Relaxed surfaces of HO12ScHf5 (P21/c)

Miller indices refer to the conventional cell with roughly a = 30.4 Å, b = 5.2 Å, c = 5.3 Å, beta = 90.2°. A slab's termination, or an adsorbate's site, needn't be the most stable one. Unless it was free, the lattice is the bulk crystal's, which may come from another functional.

A (310) slab (12 H, 60 Hf, 144 O and 12 Sc atoms), relaxed in r2SCAN with the first 85 atoms held:
228
Lattice="5.3115 0 0 -0.0792 34.1453 0 0 0 28.6033" pbc="T T F"
O 2.582 1.887 11.703
O 4.5 24.412 11.877
O 3.494 6.547 12.13
O 1.815 17.874 12.113
H 5.068 23.672 12.124
Hf 1.743 5.32 12.236
Hf 0.055 16.655 12.212
O 1.844 24.265 12.164
O 5.11 29.353 12.157
Hf 3.369 28.127 12.261
O 3.55 12.836 12.436
O 5.238 1.5 12.46
Sc 1.846 21.983 12.513
Hf 3.555 10.79 12.612
Hf 5.164 33.599 12.636
O 2.121 9.079 12.904
O 0.46 20.399 12.88
O 3.115 20.37 12.937
O 3.73 31.89 12.927
O 4.776 9.044 12.974
O 1.074 31.853 12.998
O 4.079 15.214 13.13
O 3.112 3.843 13.224
O 0.456 3.878 13.155
O 1.423 15.178 13.201
O 2.038 26.698 13.191
O 4.693 26.668 13.248
Hf 1.678 2.132 13.516
Hf -0.011 13.468 13.492
Sc 3.307 25.085 13.615
O 1.682 0.086 13.692
O -0.006 11.422 13.668
Hf 3.489 7.602 13.892
Hf 1.784 18.94 13.868
Hf 5.098 30.412 13.916
O 1.739 6.375 13.998
O 0.043 17.714 13.971
O 3.309 22.802 13.964
H 0.085 23.395 14.004
O 3.338 29.193 14.015
O 0.653 22.656 14.251
O 2.65 11.035 14.425
Sc 4.501 20.999 14.436
O 4.259 33.845 14.448
Hf 0.899 9.809 14.531
Hf 2.508 32.619 14.554
O 2.699 17.324 14.735
H 2.74 23.035 14.708
O 4.394 5.989 14.754
O 0.682 28.798 14.788
Hf 4.399 3.943 14.931
Hf 2.711 15.277 14.907
Hf 0.713 26.752 14.952
O 2.965 2.232 15.222
O 1.277 13.568 15.198
O 0.309 2.197 15.292
O 3.933 13.532 15.268
O 1.982 24.997 15.294
O 4.637 25.019 15.25
O 4.923 8.367 15.449
O 3.171 19.712 15.447
O 2.268 8.331 15.519
O 0.516 19.69 15.491
O 3.876 31.142 15.543
O 1.22 31.177 15.473
Hf 0.834 6.621 15.81
Hf 4.44 17.957 15.789
Hf 2.442 29.432 15.834
O 0.838 4.575 15.987
O 4.471 15.911 15.953
H 2.413 21.674 16.033
O 2.454 27.385 16.006
Hf 4.333 0.755 16.21
Hf 2.645 12.09 16.187
O 0.894 10.864 16.293
Sc 0.652 23.71 16.305
O 2.503 33.674 16.316
O 4.5 22.054 16.49
O 3.494 4.188 16.743
O 1.815 15.516 16.726
H 5.068 21.314 16.737
Hf 1.743 2.962 16.849
Hf 0.055 14.297 16.825
O 1.844 21.907 16.777
O 5.11 26.995 16.77
H 1.878 26.773 6.754
O 2.373 26.232 7.372
O 0.39 3.589 7.513
O 3.34 8.796 7.469
O 4.086 14.894 7.474
O 1.645 20.132 7.451
O 4.952 31.617 7.485
Hf 1.889 7.553 7.942
Hf 0.204 18.879 7.923
Hf 3.515 30.37 7.998
Sc 1.957 24.304 8.187
Hf 0.112 1.765 8.259
O 2.302 11.531 8.341
Hf 3.74 13.093 8.252
O 0.602 22.871 8.314
O 1.254 0.071 8.448
O 3.993 0.203 8.351
O 4.878 11.402 8.43
O 3.14 22.752 8.377
O 2.957 6.043 8.548
O 1.275 17.373 8.537
O 4.025 17.559 8.541
O 2.026 28.998 8.506
O 0.397 6.243 8.566
O 4.611 28.918 8.654
Hf 1.496 4.496 8.966
Hf 5.126 15.823 8.955
Hf 3.518 9.983 9.124
Hf 1.804 21.321 9.117
Sc 3.167 27.409 9.052
Hf 5.133 32.803 9.145
O 1.764 2.448 9.237
O 0.013 13.768 9.317
H 0.089 25.704 9.334
O 1.64 8.757 9.386
O 5.246 20.099 9.35
O 3.249 31.601 9.409
O 3.419 25.175 9.451
O 0.71 25.068 9.708
O 2.638 13.524 9.811
Sc 4.576 23.28 9.758
Hf 2.69 0.741 9.898
O 4.374 2.159 9.857
Hf 1.004 12.067 9.888
O 4.326 8.324 10.116
O 2.63 19.657 10.088
O 0.646 31.14 10.133
Hf 4.361 6.297 10.242
Hf 2.677 17.631 10.226
Hf 0.704 29.107 10.285
H 3.395 25.376 10.392
O 0.289 4.541 10.635
O 2.945 4.606 10.621
O 1.256 15.932 10.606
O 3.911 15.881 10.618
O 1.951 27.389 10.693
O 4.593 27.355 10.653
O 3.197 22.036 10.85
O 2.31 10.635 10.883
O 4.961 10.695 10.862
O 0.537 21.985 10.857
O 1.256 33.521 10.883
O 3.917 33.463 10.91
Hf 4.395 20.323 11.227
Hf 0.786 8.974 11.252
O 4.443 18.254 11.319
Hf 2.4 31.803 11.276
O 0.804 6.913 11.357
H 2.364 24.025 11.387
O 2.453 29.75 11.361
Hf 4.296 3.113 11.639
Hf 2.608 14.444 11.62
O 0.965 13.148 11.738
Sc 0.655 26.067 11.693
Hf 3.407 25.766 16.826
O 3.579 10.486 17.07
Sc 1.837 19.636 17.126
O 5.194 33.307 17.093
Hf 3.602 8.427 17.169
Hf 5.211 31.245 17.193
O 2.083 6.758 17.538
O 0.424 18.034 17.527
O 4.739 6.703 17.565
O 3.083 18.042 17.579
O 1.034 29.524 17.583
O 3.69 29.583 17.564
O 0.462 1.533 17.822
O 3.12 1.469 17.834
O 1.432 12.788 17.812
O 4.09 12.849 17.793
O 4.708 24.309 17.83
O 2.053 24.351 17.848
Hf 0.027 11.094 18.175
Hf 1.635 33.919 18.206
O 0.068 9.071 18.299
Sc 3.339 22.768 18.313
O 1.674 31.895 18.331
H 4.888 20.576 18.411
Hf 3.389 5.334 18.544
Hf 1.714 16.632 18.534
O 1.693 3.92 18.608
O 0.025 15.216 18.6
O 3.28 26.758 18.589
Hf 4.994 28.157 18.566
O 0.513 20.392 18.665
O 3.298 20.503 18.666
O 2.753 8.63 19.041
O 4.362 31.463 19.061
O 4.31 3.629 19.215
O 2.653 14.91 19.16
Sc 4.473 18.503 19.212
Hf 0.871 7.411 19.295
O 0.572 26.455 19.277
Hf 2.483 30.238 19.322
Hf 4.569 1.578 19.493
Hf 2.874 12.871 19.462
Hf 0.857 24.423 19.525
H 3.054 20.65 19.588
O 3.118 0.028 19.907
O 3.988 11.142 19.857
O 1.425 11.335 19.881
O 1.973 22.624 19.865
O 0.288 33.982 19.885
O 4.819 6.006 19.999
O 3.106 17.247 20.027
O 4.721 22.967 20.01
O 1.126 28.831 20.012
O 2.084 5.871 20.098
O 0.388 17.154 20.101
O 3.7 28.692 20.122
Hf 0.642 4.315 20.207
Hf 4.261 15.58 20.198
Hf 2.267 27.136 20.208
Sc 0.503 21.468 20.388
Hf 2.501 9.828 20.488
Hf 4.112 32.664 20.508
O 0.358 2.489 20.95
O 2.018 25.303 20.942
O 1.042 8.596 20.954
O 3.945 13.772 20.956
O 4.678 19.836 21.03
O 2.66 31.425 20.979
H 4.598 19.278 21.805

A (211) slab (12 H, 60 Hf, 144 O and 12 Sc atoms), relaxed in r2SCAN with the first 94 atoms held:
228
Lattice="7.4197 0 0 -0.2417 31.3079 0 0 0 27.3397" pbc="T T F"
O 4.494 15.973 11.424
O 3.228 23.853 11.416
Hf 2.138 19.721 11.472
O 5.062 28.489 11.52
Hf 6.212 1.235 11.645
O 3.844 4.987 11.683
O 1.382 17.843 11.816
Hf 5.544 19.647 11.775
O 0.075 20.524 11.83
O 0.238 5.472 11.908
O 6.351 8.154 11.922
Hf 2.189 6.35 11.963
O 3.889 21.009 12.055
Hf 1.521 24.762 12.093
O 2.429 28.815 12.219
O 4.505 2.144 12.322
Hf 5.595 6.275 12.266
O 3.239 10.023 12.314
O 0.791 22.875 12.446
Hf 4.929 24.688 12.394
O 2.03 2.827 12.489
O 7.054 10.508 12.539
O 6.914 25.544 12.471
Hf 1.585 11.386 12.594
O 5.747 13.19 12.553
O 3.25 26.077 12.637
Sc 0.709 30.152 12.605
O 3.898 7.183 12.946
Hf 4.99 11.312 12.897
O 2.635 15.059 12.945
H 2.448 28.095 12.86
Sc 4.119 30.079 12.904
O 6.108 30.777 12.936
O 2.675 -0.001 13.113
O 1.426 7.856 13.132
O 7.188 28.102 13.096
Hf 0.334 3.728 13.18
O 6.45 15.544 13.17
Hf 0.981 16.422 13.225
O 5.143 18.226 13.184
H 6.393 28.632 13.228
O 7.004 1.848 13.527
Hf 3.738 3.654 13.484
O 5.689 4.531 13.54
Hf 4.386 16.348 13.528
O 3.294 12.219 13.576
O 2.031 20.095 13.577
O 2.085 5.016 13.763
Hf 7.149 8.764 13.812
O 0.821 12.892 13.763
O 5.846 20.58 13.8
O 4.531 23.264 13.813
Hf 0.377 21.458 13.856
Hf 3.135 8.689 14.115
H 4.901 27.788 14.112
O 6.393 6.885 14.156
O 5.085 9.567 14.169
O 2.69 17.255 14.208
Hf 3.782 21.383 14.159
O 1.441 25.112 14.227
O 4.106 28.318 14.243
O 1.481 10.052 14.394
Hf 6.545 13.8 14.443
O 0.217 17.929 14.394
O 5.185 25.642 14.403
Sc 7.175 26.341 14.436
H 1.426 28.324 14.479
Hf 2.531 13.725 14.746
Sc 3.165 26.267 14.735
O 0.624 30.343 14.703
O 5.788 11.922 14.787
O 4.481 14.603 14.8
Hf 6.607 0.424 14.946
O 3.325 2.236 14.894
O 2.086 22.284 14.85
O 4.379 30.875 14.869
O 0.877 15.088 15.025
O 7.031 22.968 15.018
Hf 5.941 18.836 15.074
O 1.444 27.604 15.121
Hf 2.595 0.35 15.246
O 0.227 4.102 15.285
O 5.184 16.958 15.418
Hf 1.926 18.761 15.377
O 3.877 19.639 15.432
O 4.04 4.587 15.509
O 2.734 7.268 15.523
Hf 5.992 5.465 15.564
O 0.271 20.124 15.656
Hf 5.323 23.877 15.695
O 6.232 27.93 15.82
O 0.887 1.258 15.923
Hf 1.977 5.39 15.868
O 7.041 9.138 15.916
O 0.585 0.826 7.513
O 3.124 3.738 7.643
O 4.435 1.106 7.682
Hf 6.335 1.945 7.996
Hf 2.405 1.993 8.113
O 0.021 5.988 8.096
O 3.875 6.354 8.305
O 2.506 8.896 8.278
H 5.919 28.921 8.271
H 2.943 28.435 8.467
O 5.951 29.852 8.501
O 0.648 3.012 8.645
Hf 5.791 7.082 8.648
Hf 1.817 7.141 8.706
O 6.851 11.046 8.742
O 5.656 3.678 8.798
O 3.283 11.442 8.941
O 1.901 13.959 8.904
Sc 4.178 30.832 9.085
O 2.473 0.199 9.328
O 0.074 8.112 9.335
Hf 1.224 12.202 9.337
Hf 5.198 12.154 9.27
O 3.369 28.768 9.263
Sc 0.274 30.884 9.286
Hf 3.834 4.514 9.351
O 6.254 16.092 9.367
O 5.071 8.787 9.457
O 6.267 0.828 9.581
O 2.693 16.498 9.554
O 1.339 19.053 9.628
Hf -0.025 4.511 9.81
O 3.109 2.632 9.921
O 1.895 5.33 9.918
Hf 4.615 17.183 9.883
Hf 3.248 9.617 10.008
O 6.902 13.17 9.968
Hf 0.668 17.315 9.974
O 5.626 21.126 9.97
O 4.477 13.852 10.07
O 5.711 5.858 10.172
O 2.105 21.512 10.259
O 0.712 24.069 10.255
O 2.52 7.738 10.538
Hf 6.793 9.601 10.487
Hf 4.004 22.225 10.493
H 1.179 28.669 10.452
O 0.311 29.104 10.471
O 1.299 10.408 10.569
Hf 2.645 14.673 10.631
O 6.3 18.205 10.617
Hf 0.059 22.307 10.604
O 5.065 26.078 10.688
O 5.101 10.943 10.809
O 3.873 18.848 10.773
H 5.326 29.12 10.839
O 1.417 26.586 10.88
Sc 3.408 27.227 10.884
Hf 6.203 14.657 11.111
O 4.209 31.225 11.091
O 1.926 12.798 11.172
O 0.704 15.477 11.212
Sc 6.835 27.063 11.158
O 0.795 0.42 11.25
O 6.966 3.106 11.256
O 5.69 23.208 11.28
Hf 2.773 1.267 11.396
Hf 1.342 23.845 15.944
O 5.845 1.904 16.06
O 3.412 9.634 16.128
O 4.57 22.006 16.084
O 3.321 24.691 16.09
Hf 5.332 10.454 16.229
O 2.19 12.313 16.168
O 7.084 25.195 16.248
Sc 4.459 29.356 16.181
O 6.434 14.168 16.531
H 5.967 27.299 16.501
Sc 0.466 29.192 16.455
O 2.457 29.833 16.46
O 0.243 6.264 16.567
Hf 4.057 2.804 16.736
O 5.235 6.906 16.723
Hf 1.471 10.438 16.708
O 6.228 30.341 16.651
Hf 0.111 2.887 16.846
O 2.817 14.704 16.771
O 1.596 17.373 16.801
Hf 4.742 15.511 16.852
O 3.563 27.315 16.869
H 2.695 27.751 16.888
O 3.404 1.042 17.085
O 2.011 3.599 17.081
O 5.825 19.253 17.168
O 7.059 11.259 17.27
Hf 0.868 15.494 17.331
O 5.909 3.986 17.37
Hf 3.447 7.796 17.366
O 4.634 11.941 17.371
O 2.22 19.782 17.422
O 1.007 22.479 17.418
Hf 6.921 7.928 17.457
Hf 4.141 20.6 17.53
O 2.777 6.059 17.711
O 1.422 8.614 17.785
O 5.268 24.284 17.759
O 6.464 16.324 17.882
O 5.282 9.019 17.973
Hf 2.892 12.909 18.002
O 4.041 17 18.004
Hf 0.282 20.597 17.989
O 1.643 24.912 18.012
Hf 6.337 12.958 18.07
Sc 3.6 25.536 18.053
O 0.505 27.651 18.076
Sc 7.115 25.588 18.255
O 2.214 11.152 18.435
O 0.833 13.67 18.398
O 5.88 21.433 18.542
O 4.685 14.066 18.598
Hf 2.299 17.97 18.634
Hf 5.745 18.029 18.692
O 3.467 22.1 18.695
O 5.342 26.567 18.838
H 0.931 27.985 18.873
O 0.24 18.758 19.035
O 1.609 16.216 19.062
H 5.374 27.498 19.068
O 4.094 19.123 19.244
Hf 1.71 23.118 19.227
Hf 5.2 23.166 19.344
O 0.991 21.373 19.697
O 7.1 24.006 19.657
O 3.53 24.286 19.826

A (311) slab (12 H, 60 Hf, 144 O and 12 Sc atoms), relaxed in r2SCAN with the first 98 atoms held:
228
Lattice="7.4197 0 0 3.3757 32.394 0 0 0 27.432" pbc="T T F"
O 5.832 0.259 11.461
O 2.734 5.616 11.489
O 6.108 29.266 11.532
Hf 1.977 3.711 11.623
O 4.481 12.986 11.586
O 7.637 16.335 11.552
O 4.531 21.702 11.568
H 6.393 27.102 11.583
Hf 3.782 19.795 11.703
O 9.853 29.774 11.766
O 8.296 13.442 11.864
O 7.041 7.43 12.087
Hf 4.136 1.078 12.248
O 8.86 23.493 12.185
Hf 5.941 17.162 12.329
O 7.701 4.537 12.399
O 3.437 7.887 12.365
O 5.185 24.001 12.419
H 4.901 26.165 12.368
O 6.763 31.564 12.383
Hf 0.121 0.97 12.542
Hf 5.387 8.754 12.517
O 5.184 15.257 12.462
O 9.505 20.614 12.49
Sc 7.175 24.691 12.529
Hf 1.926 17.054 12.622
O 4.106 26.677 12.558
O 2.072 1.836 12.695
O 5.228 5.186 12.659
O 2.13 10.551 12.676
O 7.031 21.274 12.732
Hf 1.373 8.646 12.81
O 3.877 17.92 12.774
Sc 3.165 24.585 12.818
H 8.845 26.657 12.793
O 5.887 2.293 12.97
O 7.691 18.377 13.051
O 8.044 28.638 13.24
O 6.437 12.365 13.274
Hf 3.532 6.012 13.435
O 8.864 25.87 13.351
Hf 5.323 22.102 13.506
O 4.379 29.149 13.463
O 2.775 4.107 13.569
O 7.096 9.472 13.586
O 2.832 12.822 13.552
O 4.593 20.188 13.647
Hf 6.365 29.991 13.635
Hf 6.937 5.904 13.728
Hf 4.783 13.688 13.704
O 4.624 10.12 13.846
Hf 8.731 21.995 13.797
O 10.503 31.799 13.785
O 1.468 6.771 13.88
O 8.945 15.485 13.863
Hf 9.773 29.885 13.926
Hf 8.188 13.581 13.997
O 3.297 22.837 13.969
O 6.232 26.116 14.081
O 5.283 7.228 14.158
O 7.052 23.348 14.192
O 4.029 1.216 14.381
O 5.833 17.299 14.462
Hf 2.928 10.947 14.622
H 6.25 25.329 14.639
Sc 4.511 27.402 14.614
O 0.423 1.673 14.658
O 2.228 17.757 14.737
O 8.065 30.712 14.7
Hf 2.374 2.539 14.81
O 2.17 9.042 14.756
O 6.492 14.407 14.773
Hf 6.333 10.839 14.915
Hf 4.179 18.622 14.89
O 3.57 25.31 14.874
Sc 7.921 27.296 14.903
O 5.591 31.373 14.942
O 6.536 4.336 14.97
O 4.02 15.055 15.033
O 8.333 20.422 15.049
O 9.91 27.986 15.013
Hf 5.779 2.431 15.103
O 8.284 11.706 15.067
H 2.775 25.822 15.064
Hf 7.584 18.514 15.184
O 6.235 28.493 15.247
O 4.679 12.162 15.345
O 3.424 6.15 15.568
O 5.243 22.213 15.666
Hf 3.894 32.192 15.729
O 7.239 6.607 15.846
Hf 2.323 15.882 15.809
H 8.703 24.885 15.849
O 4.083 3.257 15.88
O 1.567 13.977 15.943
O 8.988 22.72 15.9
O 10.565 30.284 15.864
O 5.888 19.333 15.971
O 5.597 19.857 7.548
O 9.454 20.028 7.789
O 8.181 22.711 8.005
Hf 3.924 20.92 8.139
O 3.824 17.611 8.208
Hf 7.41 20.963 8.301
H 7.689 28.385 8.322
O 3.176 8.735 8.678
O 8.578 16.431 8.829
O 5.051 24.92 8.846
O 7.052 8.92 8.905
Hf 2.062 18.186 8.901
O 5.658 21.915 8.915
O 8.826 25.251 8.934
O 7.364 27.851 9.048
O 5.783 11.627 9.135
Hf 5.441 18.334 9.15
O 3.253 22.519 9.137
H 5.425 27.931 9.229
O 1.424 6.477 9.335
Hf 1.513 9.805 9.251
O 7.448 19.014 9.276
Sc 6.854 25.803 9.33
Sc 3.326 25.914 9.32
Hf 5.005 9.886 9.417
O 3.939 19.693 9.652
O 4.178 30.102 9.714
Hf 8.878 23.345 9.817
O 4.852 27.348 9.751
O 2.685 13.782 9.869
O 8.072 30.411 9.902
O 6.175 5.311 9.963
Hf 7.075 7.058 10.02
O 3.239 10.812 10.019
O 6.453 14.159 10.065
Hf 8.422 15.013 10.22
O 8.121 21.381 10.165
O 3.351 0.598 10.321
Hf 3.035 7.226 10.276
O 8.255 11.405 10.27
O 5.263 16.687 10.294
Hf 4.957 23.299 10.255
O 5.051 7.918 10.384
Hf 9.958 31.14 10.374
O 6.94 24.047 10.457
Hf 6.032 31.254 10.508
Hf 4.422 14.818 10.562
O 3.234 24.534 10.711
O 9.802 27.4 10.651
O 1.52 8.565 10.764
O 7.684 2.611 10.927
Hf 6.505 12.267 10.945
O 2.05 18.579 10.945
Sc 8.039 28.659 10.979
O 4.046 3.029 11.237
O 2.733 15.836 11.234
O 5.811 19.014 11.249
O 4.247 32.044 11.221
Hf 5.987 3.826 11.318
O 5.703 10.303 11.279
O 7.131 26.546 11.325
Sc 4.171 28.641 11.294
Hf 2.519 12.179 11.381
Hf 7.779 19.866 11.449
H 9.953 26.827 11.415
H 5.143 25.159 16.017
Hf 7.317 32.121 15.983
Hf 1.781 7.414 16.051
Hf 5.733 15.767 16.114
Sc 3.505 23.345 16.138
O 7.964 25.441 16.107
O 5.909 0.579 16.183
O 1.567 3.757 16.198
O 6.017 9.289 16.153
O 7.674 16.564 16.195
O 3.429 19.943 16.211
O 2.251 1.014 16.487
Hf 5.215 7.326 16.487
O 4.036 16.982 16.505
Sc 7.057 23.328 16.453
O 2.781 11.028 16.668
O 4.443 27.453 16.721
O 5.294 24.587 16.781
Hf 7.298 4.775 16.87
Hf 9.064 20.732 16.924
O 6.669 11.675 17.048
O 8.156 27.939 16.975
O 6.457 2.905 17.138
O 8.369 18.994 17.111
Hf 5.138 20.846 17.058
Hf 3.298 4.58 17.212
O 3.466 8.188 17.162
Hf 8.685 12.366 17.156
Hf 10.139 28.687 17.177
O 6.975 30.606 17.267
O 5.267 5.434 17.367
O 1.061 8.781 17.413
Hf 4.645 12.534 17.412
O 5.545 14.282 17.469
O 7.024 21.575 17.53
O 1.615 5.81 17.563
Hf 6.218 28.642 17.615
O 3.498 21.884 17.718
O 2.824 24.638 17.681
O 3.737 32.294 17.78
Hf 6.715 9.706 18.015
O 2.877 13.116 18.097
Sc 4.351 26.072 18.112
Sc 8.242 26.184 18.102
O 4.272 0.579 18.156
Hf 2.787 9.788 18.181
H 9.671 24.056 18.203
Hf 6.279 1.258 18.282
O 5.937 7.966 18.297
O 4.423 29.467 18.295
O 7.732 24.136 18.384
Hf 2.238 1.407 18.531
O 4.668 10.673 18.527
O 6.27 26.735 18.498
O 9.438 30.071 18.517
O 3.142 3.162 18.603
O 10.045 27.067 18.586
O 8.544 10.858 18.754
H 7.407 23.602 19.11
Hf 7.685 31.024 19.131
O 0.477 1.982 19.224
Hf 3.752 31.066 19.293
O 6.914 29.276 19.427
O 5.642 31.958 19.643
O 9.498 32.129 19.884

A (301) slab (12 H, 60 Hf, 144 O and 12 Sc atoms), relaxed in r2SCAN with the first 102 atoms held:
228
Lattice="5.1807 0 0 0 34.3625 0 0 0 29.5701" pbc="T T F"
O 0.871 21.414 11.822
O 1.334 24.361 11.821
Hf 2.808 29.048 11.761
O 1.134 4.395 11.9
O 1.32 7.279 11.881
Hf 2.809 12.013 11.869
H 1.69 5.144 12.148
O 3.926 30.848 12.195
O 3.457 33.799 12.199
Hf 0.216 9.114 12.348
O 3.925 13.812 12.302
O 3.461 16.759 12.302
Hf 0.218 26.16 12.254
Hf 4.965 0.787 12.522
Hf 4.963 18.103 12.616
O 1.72 27.505 12.568
O 1.256 30.452 12.568
H 3.491 4.758 12.722
O 1.724 10.464 12.671
O 1.255 13.416 12.676
O 3.861 2.622 12.989
O 4.047 5.506 12.971
O 3.847 19.903 13.049
O 4.31 22.85 13.049
Hf 2.372 32.251 13.001
Hf 2.372 15.215 13.11
O 1.327 2.156 13.298
O 0.861 33.589 13.309
Sc 2.805 7.292 13.378
O 0.87 16.56 13.424
O 1.334 19.507 13.424
Hf 2.808 24.195 13.363
Sc 0.215 3.847 13.843
O 3.925 25.994 13.796
O 3.461 28.941 13.797
O 3.918 8.983 13.922
O 3.451 11.913 13.911
Hf 0.218 21.307 13.857
Hf 4.963 30.286 14.111
O 1.456 5.633 14.25
O 1.271 8.516 14.231
Hf 4.962 13.251 14.219
O 1.72 22.652 14.171
O 1.256 25.599 14.171
O 4.314 0.674 14.549
H 0.9 6.381 14.498
O 3.845 32.085 14.544
Hf 2.372 27.398 14.604
Hf 2.374 10.352 14.698
O 3.846 15.05 14.652
O 4.31 17.996 14.652
Hf 2.806 2.024 14.872
O 0.87 28.743 14.918
O 1.334 31.689 14.918
O 0.866 11.702 15.021
O 1.335 14.654 15.026
Hf 2.808 19.341 14.966
H 4.281 5.995 15.072
O 3.91 3.86 15.339
O 3.724 6.743 15.32
O 3.925 21.14 15.399
O 3.461 24.087 15.399
Hf 0.218 33.488 15.351
Hf 0.218 16.453 15.459
O 1.263 3.393 15.648
O 1.729 0.464 15.659
Sc 4.966 8.529 15.727
Hf 4.963 25.432 15.713
O 1.72 17.798 15.773
O 1.256 20.745 15.774
O 3.846 27.232 16.146
O 4.31 30.179 16.146
Sc 2.375 5.085 16.192
Hf 2.372 22.544 16.207
O 3.853 10.221 16.272
O 4.32 13.15 16.261
O 0.871 23.889 16.521
O 1.334 26.836 16.521
Hf 2.808 31.524 16.461
O 1.134 6.871 16.599
O 1.32 9.754 16.581
Hf 2.809 14.488 16.569
H 1.69 7.619 16.848
O 3.457 1.912 16.899
O 3.926 33.323 16.894
Hf 0.216 11.59 17.048
O 3.925 16.287 17.002
O 3.461 19.234 17.002
Hf 0.218 28.636 16.954
Hf 4.965 3.262 17.222
Hf 4.963 20.579 17.316
O 1.72 29.98 17.268
O 1.256 32.927 17.268
H 3.491 7.233 17.422
O 1.724 12.94 17.371
O 1.255 15.891 17.375
Hf 2.372 0.363 17.701
O 3.861 5.098 17.689
O 4.047 7.981 17.67
O 3.847 22.378 17.749
O 4.31 25.325 17.749
Hf 2.372 17.691 17.809
O 3.386 31.251 7.354
H 3.409 2.649 7.503
O 3.408 14.237 7.459
O 1.053 28.441 7.87
O 1.057 11.429 7.976
O 3.977 3.156 8.093
Hf 4.625 32.644 8.077
Hf 4.648 15.633 8.171
O 4.223 20.37 8.195
O 3.674 0.07 8.321
O 3.706 17.406 8.432
Hf 2.245 29.915 8.403
Hf 2.257 12.9 8.506
O 0.835 31.278 8.673
O 1.029 34.069 8.666
H 0.549 3.7 8.752
O 0.866 14.281 8.779
O 1.039 17.128 8.75
Hf 2.919 21.697 8.931
O 3.597 26.425 8.92
Sc 2.813 4.825 8.951
O 3.597 9.399 9.044
Sc 5.134 1.368 9.078
O 1.271 3.195 9.16
Hf 5.156 18.887 9.159
O 3.964 23.46 9.179
O 3.918 6.422 9.264
Hf 5.049 27.704 9.365
O 1.431 6.181 9.481
Hf 5.051 10.683 9.473
O 1.602 20.217 9.459
O 1.445 23.2 9.469
O 3.832 29.508 9.725
O 3.842 12.484 9.825
Hf 2.607 24.947 9.867
O 3.985 32.396 9.893
Hf 2.598 7.915 9.986
O 3.997 15.364 9.987
Hf 2.569 34.001 10.1
Hf 2.583 16.954 10.182
O 1.012 26.267 10.178
O 1.013 9.245 10.286
O 1.33 29.316 10.298
O 1.34 12.295 10.398
H 4.422 3.536 10.525
O 3.797 1.378 10.624
O 3.717 4.178 10.675
O 3.843 18.673 10.706
Hf 0.185 31.003 10.704
Hf 0.187 13.973 10.809
O 3.579 21.493 10.755
O 1.167 1.048 10.917
Sc 5.1 6.078 10.891
Hf 5.111 23.023 10.92
O 1.548 32.441 11.017
O 1.556 15.405 11.117
O 1.2 18.315 11.092
O 3.885 24.787 11.444
O 4.332 27.696 11.429
Sc 2.355 2.623 11.517
O 4.344 10.677 11.542
O 3.893 7.773 11.556
Hf 2.328 20.048 11.551
O 0.837 1.699 18.028
O 1.288 4.603 18.014
Hf 2.853 26.691 18.019
Sc 2.826 9.753 18.053
O 0.849 19.043 18.141
O 1.296 21.952 18.126
O 3.981 28.424 18.478
O 3.624 31.334 18.454
O 3.632 14.298 18.553
Hf 0.07 23.716 18.65
Sc 0.081 6.299 18.679
O 4.013 11.329 18.653
O 1.602 25.246 18.815
Hf 4.993 32.766 18.761
O 1.464 8.198 18.895
O 1.384 10.999 18.946
Hf 4.995 15.736 18.866
O 1.338 28.066 18.864
H 0.758 8.84 19.045
O 3.841 0.081 19.172
O 4.168 3.131 19.284
O 3.85 17.423 19.272
O 4.169 20.472 19.392
Hf 2.597 29.785 19.388
Hf 2.612 12.738 19.47
Hf 2.583 4.462 19.584
O 1.183 31.375 19.583
O 1.196 14.343 19.677
Hf 2.573 21.792 19.703
O 1.339 34.255 19.745
O 1.349 17.231 19.845
Hf 0.129 1.694 20.097
O 3.75 6.195 20.089
O 3.735 23.539 20.101
O 3.579 26.522 20.111
Hf 0.132 19.035 20.205
O 1.263 5.955 20.306
O 3.91 9.181 20.41
O 1.216 23.279 20.391
Hf 0.025 27.852 20.411
O 1.584 2.977 20.527
Sc 0.047 11.008 20.492
Sc 2.367 7.552 20.619
O 1.583 20.314 20.65
Hf 2.262 25.042 20.639
H 4.632 8.676 20.818
O 4.142 29.611 20.82
O 4.314 32.458 20.791
O 4.152 12.67 20.904
O 4.345 15.461 20.897
O 1.475 29.333 21.138
Hf 2.923 33.839 21.064
O 1.507 12.307 21.249
Hf 2.935 16.824 21.167
O 0.958 26.369 21.375
Hf 0.533 31.106 21.399
O 1.204 9.22 21.477
Hf 0.556 14.095 21.493
O 4.124 0.947 21.594
O 4.127 18.298 21.7
H 1.772 9.728 22.067
O 1.772 32.502 22.111
O 1.795 15.488 22.216
